Relaxed surfaces of Ca3GeO6 (Pnma)

Miller indices refer to the conventional cell with roughly a = 7.0 Å, b = 9.7 Å, c = 8.0 Å. A slab's termination, or an adsorbate's site, needn't be the most stable one. Unless it was free, the lattice is the bulk crystal's, which may come from another functional.

A (100) slab (24 Ca, 8 Ge and 48 O atoms), relaxed in r2SCAN+rVV10:
80
Lattice="8.118 0 0 0 9.4993 0 0 0 28.6922" pbc="T T F"
Ca 2.677 4.568 7.438
Ca 3.017 0.001 7.611
O 2.854 7.145 7.623
O 3.326 2.437 7.706
O 0.569 4.625 8.171
O 1.17 0.54 8.719
O 4.582 0.419 9.036
Ge 4.359 2.179 9.152
Ca 8.072 2.483 9.161
O 5.901 2.988 9.241
Ge 3.656 6.784 9.194
Ca 0.534 7.02 9.23
O 3.543 5.017 9.322
O 5.339 7.085 9.42
O 0.115 9.35 9.498
O 0.32 4.753 9.642
O 2.481 7.456 10.328
Ca 5.985 5.02 10.473
Ca 6.073 8.987 10.542
O 3.46 2.367 10.66
Ca 2.125 0.307 10.989
Ca 2.244 4.306 11.126
O 7.372 7.048 11.121
O 0.74 2.323 11.285
O 4.25 5.33 12.049
O 4.237 8.976 11.97
O 6.507 0.97 12.427
O 6.508 3.72 12.421
Ge 7.615 2.346 12.524
Ge 0.134 7.094 12.63
Ca 4.538 2.317 12.669
Ca 3.109 7.179 12.705
O 1.252 5.727 12.779
O 1.184 8.518 12.787
O 3.691 0.249 13.112
O 3.71 4.418 13.096
O 7.133 7.1 13.968
O 0.332 2.369 14.063
Ca 5.739 5.218 14.081
Ca 5.742 8.986 14.118
Ca 1.687 0.492 14.532
Ca 1.676 4.263 14.579
O 4.39 7.109 14.595
O 3.074 2.38 14.686
O 7.751 9.238 15.53
O 7.767 5.067 15.563
O 5.237 0.954 15.869
O 5.313 3.745 15.874
Ca 7.168 2.289 15.952
Ge 4.19 2.381 16.025
Ca 0.473 7.173 15.993
Ge 3.552 7.135 16.133
O 2.442 5.763 16.237
O 2.448 8.514 16.229
O 0.185 4.146 16.604
O 0.166 0.488 16.693
O 4.792 7.154 17.374
O 3.308 2.43 17.533
Ca 6.298 5.172 17.528
Ca 6.169 9.17 17.672
O 7.513 7.113 17.998
Ca 2.009 0.49 18.118
Ca 1.921 4.46 18.182
O 6.533 2.019 18.331
O 4.372 4.727 19.012
O 4.167 0.131 19.159
O 1.275 2.394 19.234
O 7.595 4.461 19.33
Ca 4.585 2.46 19.428
O 1.834 6.487 19.419
Ge 7.71 2.694 19.461
Ca 4.006 6.989 19.503
Ge 0.293 7.298 19.508
O 0.522 9.057 19.625
O 5.219 8.935 19.94
O 4.619 4.841 20.485
O 7.374 7.039 20.949
O 6.911 2.336 21.034
Ca 7.07 9.48 21.044
Ca 6.73 4.905 21.219

A (010) slab (24 Ca, 8 Ge and 48 O atoms), relaxed in r2SCAN+rVV10 with the first 44 atoms held:
80
Lattice="6.9953 0 0 0 8.118 0 0 0 34.0186" pbc="T T F"
O 0.598 0.236 12.343
Ca 5.415 1.836 12.26
Ca 1.917 2.223 12.26
O 4.096 3.823 12.343
O 2.9 4.295 13.093
O 6.397 7.882 13.093
Ca 5.078 5.895 13.176
Ca 1.58 6.282 13.176
O 3.587 1.463 13.718
O 0.089 2.596 13.718
Ge 3.461 0.35 15.093
Ca 6.924 0.617 15.093
Ca 3.427 3.442 15.093
Ge 6.959 3.709 15.093
O 5.406 4.535 15.093
O 1.217 4.921 15.093
O 4.714 7.256 15.093
O 1.908 7.642 15.093
O 3.587 1.463 16.467
O 0.089 2.596 16.467
Ca 5.078 5.895 17.009
Ca 1.58 6.282 17.009
O 2.9 4.295 17.093
O 6.397 7.882 17.093
O 0.598 0.236 17.842
O 4.096 3.823 17.842
Ca 5.415 1.836 17.926
Ca 1.917 2.223 17.926
O 6.906 5.522 18.468
O 3.409 6.655 18.468
O 5.087 0.476 19.843
O 2.281 0.862 19.843
O 5.779 3.197 19.843
O 1.59 3.583 19.843
Ge 0.036 4.409 19.843
Ca 3.569 4.676 19.843
Ca 0.071 7.501 19.843
Ge 3.534 7.768 19.843
O 6.906 5.522 21.217
O 3.409 6.655 21.217
O 0.598 0.236 21.843
Ca 5.415 1.836 21.759
Ca 1.917 2.223 21.759
O 4.096 3.823 21.843
O 0.136 1.539 7.209
O 2.656 4.059 7.689
Ca 1.74 6.05 7.669
O 0.276 0.419 8.197
O 3.721 3.194 8.184
Ca 5.388 1.812 8.53
Ca 1.751 2.161 8.62
O 0.141 5.599 9.041
O 3.333 6.686 8.981
Ca 3.726 4.59 10.121
O 5.865 3.253 10.254
Ca 0.097 7.557 10.292
O 5.045 0.466 10.362
O 2.241 0.793 10.4
O 1.65 3.601 10.437
Ge 0.132 4.47 10.386
Ge 3.511 7.717 10.391
O 6.889 5.549 11.745
O 3.424 6.588 11.719
Ca 5.103 5.875 22.56
O 2.895 4.132 22.703
Ca 1.607 6.273 22.721
O 6.486 8.025 22.793
O 3.684 1.309 23.17
O 6.98 2.809 23.161
O 6.879 5.643 24.237
O 3.582 6.559 24.2
Ge 3.688 0.176 24.533
Ge 6.78 3.903 24.551
Ca 0.173 1.031 24.781
Ca 3.094 3.029 24.802
O 5.133 3.89 25.236
O 2.297 0.765 25.377
O 5.185 0.203 25.491
O 0.992 3.276 25.61
Ca 5.212 6.093 25.757

A (011) slab (24 Ca, 8 Ge and 48 O atoms), relaxed in r2SCAN+rVV10:
80
Lattice="6.9953 0 0 0 12.4956 0 0 0 27.2344" pbc="T T F"
O 3.338 5.201 7.86
O 0.16 11.449 7.86
O 5.53 2.329 8.458
O 4.963 8.576 8.458
Ca 5.372 0.037 8.674
O 1.48 2.338 8.664
Ca 5.121 6.285 8.674
O 2.018 8.586 8.664
Ca 1.805 0.112 8.941
Ca 1.693 6.36 8.941
Ca 3.484 3.305 9.119
Ca 0.014 9.553 9.119
Ge 6.954 3.005 9.198
O 6.928 4.791 9.185
Ge 3.539 9.252 9.198
O 3.565 11.038 9.185
O 3.89 1.184 10.093
O 6.603 7.432 10.093
O 3.496 5.627 10.18
O 0.002 11.875 10.18
O 2.863 0.771 11.022
O 6.862 2.694 10.968
O 0.634 7.018 11.022
O 3.631 8.942 10.968
Ca 0.087 4.923 11.631
Ca 3.411 11.17 11.631
O 3.35 3.391 11.797
O 0.147 9.639 11.797
Ge 3.564 5.129 11.877
Ge 6.929 11.377 11.877
Ca 5.027 1.816 12.144
Ca 5.466 8.063 12.144
Ca 1.529 2.02 12.475
O 5.125 5.686 12.457
Ca 1.969 8.267 12.475
O 5.368 11.934 12.457
O 2.32 5.926 12.795
O 1.178 12.174 12.795
O 6.374 3.217 13.642
O 0.622 4.004 13.593
O 4.119 9.465 13.642
O 2.876 10.252 13.593
O 4.675 1.295 14.44
O 5.818 7.543 14.44
O 1.871 1.536 14.777
Ca 5.467 5.202 14.759
O 1.627 7.784 14.777
Ca 5.026 11.45 14.759
Ca 1.968 5.406 15.091
Ca 1.53 11.654 15.091
Ge 3.431 2.092 15.357
O 3.645 3.83 15.438
Ge 0.067 8.34 15.357
O 6.848 10.078 15.438
Ca 6.909 2.299 15.604
Ca 3.584 8.547 15.604
O 6.361 0.203 16.213
O 4.132 6.451 16.213
O 0.134 4.527 16.266
O 3.364 10.775 16.266
O 3.5 1.595 17.055
O 3.105 6.037 17.142
O 6.993 7.842 17.055
O 0.392 12.285 17.142
O 0.067 2.431 18.05
Ge 0.042 4.217 18.037
O 3.431 8.679 18.05
Ge 3.456 10.465 18.037
Ca 3.512 3.916 18.115
Ca 6.981 10.164 18.115
Ca 5.302 0.862 18.294
Ca 5.191 7.109 18.294
Ca 1.874 0.937 18.561
O 5.515 4.883 18.571
Ca 1.623 7.184 18.561
O 4.978 11.131 18.571
O 1.465 4.893 18.776
O 2.032 11.141 18.776
O 3.658 2.021 19.374
O 6.835 8.269 19.374

A (110) slab (24 Ca, 8 Ge and 48 O atoms), relaxed in r2SCAN+rVV10 with the first 30 atoms held:
80
Lattice="8.118 0 0 0 11.7971 0 0 0 26.0292" pbc="T T F"
O 0.236 11.744 10.902
Ca 6.282 10.491 11.199
Ca 1.836 4.393 11.47
Ca 3.442 7.853 11.549
Ge 4.409 1.891 11.636
Ge 0.35 7.832 11.577
Ca 7.501 1.87 11.664
Ca 5.895 5.331 11.743
Ca 2.223 11.029 12.014
O 5.522 3.072 12.35
O 4.295 9.776 12.311
O 1.463 8.865 12.493
O 7.256 7.089 12.586
O 7.882 4.481 12.755
O 3.583 0.97 12.886
O 4.535 6.679 13.143
O 0.236 3.168 13.274
O 0.862 0.56 13.443
O 6.655 10.581 13.536
O 2.596 4.577 13.679
O 3.823 9.67 13.718
Ca 5.895 8.417 14.015
Ca 2.223 2.319 14.287
Ca 0.617 5.779 14.366
Ge 3.709 5.758 14.394
Ca 4.676 11.593 14.48
Ge 7.768 11.614 14.452
Ca 6.282 3.257 14.559
Ca 1.836 8.955 14.83
O 7.882 7.702 15.127
O 7.988 7.949 7.855
O 5.104 10.622 7.996
O 3.761 1.968 8.118
O 1.027 4.654 8.085
O 6.558 2.996 8.224
O 2.656 8.812 8.228
Ca 5.706 0.909 8.423
Ca 1.685 6.741 8.42
Ca 0.699 9.832 8.683
Ca 4.522 3.914 8.778
Ge 7.77 4.04 8.934
O 4.005 6.161 8.939
Ca 6.164 7.462 8.935
Ge 3.832 9.907 8.922
Ca 1.954 1.451 9.234
O 7.961 0.058 9.485
O 6.722 5.303 9.642
O 2.707 11.044 9.74
O 4.792 8.939 10.071
O 0.473 3.06 10.189
O 4.057 5.787 10.32
O 7.652 8.801 10.371
O 3.261 2.771 10.671
O 5.515 0.845 10.764
O 1.468 6.672 10.847
O 6.651 0.977 15.182
O 2.603 6.804 15.265
O 4.857 4.878 15.358
O 4.061 1.862 15.709
O 0.466 10.645 15.658
O 7.645 4.589 15.84
O 3.326 10.507 15.959
O 5.411 8.402 16.29
O 1.396 2.346 16.388
O 0.157 7.591 16.544
Ca 6.164 6.198 16.795
Ca 1.955 0.187 17.094
O 4.113 1.488 17.091
Ge 0.348 3.609 17.095
Ge 4.286 9.539 17.108
Ca 3.596 3.735 17.252
Ca 7.42 9.615 17.346
Ca 6.433 0.908 17.61
Ca 2.412 6.74 17.606
O 1.56 4.653 17.806
O 5.462 10.634 17.802
O 7.091 2.995 17.944
O 4.357 5.681 17.911
O 3.014 8.825 18.034
O 0.13 11.497 18.174

A (010) slab (24 Ca, 8 Ge and 48 O atoms), relaxed in r2SCAN+rVV10:
80
Lattice="6.9953 0 0 0 8.118 0 0 0 33.2691" pbc="T T F"
O 0.172 0.892 7.37
O 3.67 3.168 7.37
Ca 5.261 1.784 7.898
Ca 1.763 2.275 7.898
O 5.984 5.393 8.756
O 2.486 6.784 8.756
Ca 3.669 4.825 8.87
Ca 0.171 7.352 8.87
O 5.077 0.097 9.401
O 1.579 3.962 9.401
O 2.693 1.325 9.726
O 6.191 2.734 9.726
Ge 6.899 4.339 9.79
Ge 3.402 7.838 9.79
O 0.558 0.095 11.212
O 4.056 3.964 11.212
Ca 5.288 1.566 11.389
Ca 1.79 2.493 11.389
O 6.987 5.037 11.392
O 3.49 7.14 11.392
O 3.097 4.378 12.17
O 6.594 7.799 12.17
Ca 5.104 5.897 12.331
Ca 1.606 6.28 12.331
O 3.469 1.615 12.934
O 6.967 2.444 12.934
Ge 3.442 0.404 14.226
Ge 6.94 3.655 14.226
O 1.288 4.778 14.232
O 4.786 7.399 14.232
Ca 6.905 0.578 14.291
Ca 3.407 3.481 14.291
O 5.428 4.557 14.269
O 1.93 7.62 14.269
O 3.554 1.473 15.648
O 0.056 2.586 15.648
Ca 5.115 5.934 16.17
Ca 1.617 6.243 16.17
O 2.877 4.27 16.314
O 6.374 7.907 16.314
O 0.621 0.211 16.956
O 4.119 3.848 16.956
Ca 5.378 1.875 17.099
Ca 1.88 2.184 17.099
O 6.939 5.532 17.621
O 3.441 6.645 17.621
O 5.065 0.498 19
O 2.21 0.719 19.037
O 5.707 3.34 19.037
O 1.567 3.561 19
Ge 0.056 4.463 19.043
Ca 3.588 4.637 18.978
Ca 0.091 7.54 18.978
Ge 3.553 7.714 19.043
O 0.029 5.674 20.335
O 3.526 6.503 20.335
Ca 5.389 1.838 20.938
Ca 1.892 2.221 20.938
O 0.401 0.319 21.099
O 3.898 3.74 21.099
O 3.506 0.978 21.877
O 0.008 3.081 21.877
Ca 5.205 5.625 21.88
Ca 1.707 6.552 21.88
O 2.94 4.154 22.057
O 6.437 8.023 22.057
Ge 3.594 0.28 23.48
Ge 0.096 3.779 23.48
O 0.804 5.384 23.543
O 4.302 6.793 23.543
O 5.416 4.156 23.868
O 1.919 8.021 23.868
Ca 6.824 0.766 24.399
Ca 3.326 3.293 24.399
O 4.509 1.334 24.513
O 1.012 2.725 24.513
Ca 5.232 5.843 25.372
Ca 1.734 6.334 25.372
O 3.325 4.951 25.899
O 6.823 7.227 25.899

A (100) slab (36 Ca, 12 Ge and 72 O atoms), relaxed in r2SCAN+rVV10 with the first 48 atoms held:
120
Lattice="8.118 0 0 0 9.4993 0 0 0 35.6875" pbc="T T F"
O 7.256 7.124 13.814
O 0.476 2.375 14.187
Ca 5.895 5.208 14.178
Ca 5.895 9.041 14.178
Ca 1.836 0.458 14.515
Ca 1.836 4.291 14.515
O 4.535 7.124 14.505
O 3.197 2.375 14.878
O 7.882 5.124 15.497
O 7.882 9.125 15.497
O 5.522 1 16.006
O 5.522 3.749 16.006
Ca 0.617 7.124 16.024
Ge 4.409 2.375 16.131
Ge 3.709 7.124 16.059
Ca 7.501 2.375 16.166
O 2.596 5.75 16.184
O 2.596 8.499 16.184
O 0.236 0.375 16.693
O 0.236 4.375 16.693
O 4.921 7.124 17.311
O 3.583 2.375 17.685
Ca 6.282 5.208 17.675
Ca 6.282 9.041 17.675
Ca 2.223 0.458 18.012
Ca 2.223 4.291 18.012
O 7.642 7.124 18.003
O 0.862 2.375 18.376
O 4.295 5.124 18.994
O 4.295 9.125 18.994
O 6.655 1 19.503
O 6.655 3.749 19.503
Ca 3.442 7.124 19.521
Ge 7.768 2.375 19.629
Ge 0.35 7.124 19.556
Ca 4.676 2.375 19.664
O 1.463 5.75 19.682
O 1.463 8.499 19.682
O 3.823 0.375 20.191
O 3.823 4.375 20.191
O 7.256 7.124 20.809
O 0.476 2.375 21.182
Ca 5.895 5.208 21.173
Ca 5.895 9.041 21.173
Ca 1.836 0.458 21.51
Ca 1.836 4.291 21.51
O 4.535 7.124 21.501
O 3.197 2.375 21.874
Ca 2.872 4.557 7.421
Ca 3.23 0.025 7.618
O 3.05 7.162 7.593
O 3.566 2.447 7.683
O 0.77 4.578 8.164
O 1.369 0.592 8.711
O 4.81 0.442 9.037
Ge 4.561 2.198 9.153
Ca 0.129 2.495 9.219
Ge 3.845 6.799 9.165
Ca 0.741 7.048 9.174
O 6.089 3.023 9.305
O 3.716 5.037 9.309
O 5.519 7.101 9.438
O 0.314 9.391 9.487
O 0.518 4.776 9.625
O 2.679 7.506 10.286
Ca 6.193 5.058 10.518
O 3.614 2.376 10.634
Ca 6.26 8.999 10.566
Ca 2.284 0.343 10.978
O 7.601 7.072 11.03
Ca 2.415 4.313 11.104
O 0.923 2.356 11.382
O 4.373 9.086 11.979
O 4.389 5.262 12.056
O 6.692 0.989 12.464
O 6.689 3.742 12.487
Ca 4.726 2.331 12.626
Ge 7.789 2.365 12.618
Ge 0.324 7.116 12.564
Ca 3.306 7.198 12.617
O 1.446 5.75 12.728
O 1.382 8.533 12.737
O 3.866 4.383 13.138
O 3.857 0.315 13.166
O 7.925 5.116 22.549
O 7.916 9.184 22.521
O 5.441 0.966 22.951
O 5.505 3.749 22.959
Ca 7.365 2.301 23.07
Ge 4.383 2.383 23.123
Ge 3.73 7.134 23.069
Ca 0.667 7.168 23.06
O 2.63 5.758 23.2
O 2.633 8.511 23.223
O 0.33 4.237 23.631
O 0.313 0.413 23.708
O 4.982 7.143 24.306
Ca 6.475 5.186 24.582
O 3.542 2.428 24.656
Ca 6.342 9.157 24.709
Ca 2.202 0.5 25.12
O 7.673 7.123 25.053
Ca 2.134 4.442 25.168
O 6.737 1.992 25.403
O 4.577 4.725 26.061
O 4.373 0.109 26.2
O 1.46 2.399 26.248
O 7.773 4.462 26.377
O 2.029 6.475 26.383
Ca 4.798 2.453 26.512
Ge 7.904 2.7 26.523
Ca 4.188 7.004 26.468
Ge 0.502 7.301 26.534
O 0.753 9.056 26.651
O 5.428 8.907 26.976
O 4.827 4.919 27.524
O 7.624 7.052 28.003
O 7.111 2.338 28.096
Ca 7.289 9.474 28.067
Ca 6.929 4.942 28.266
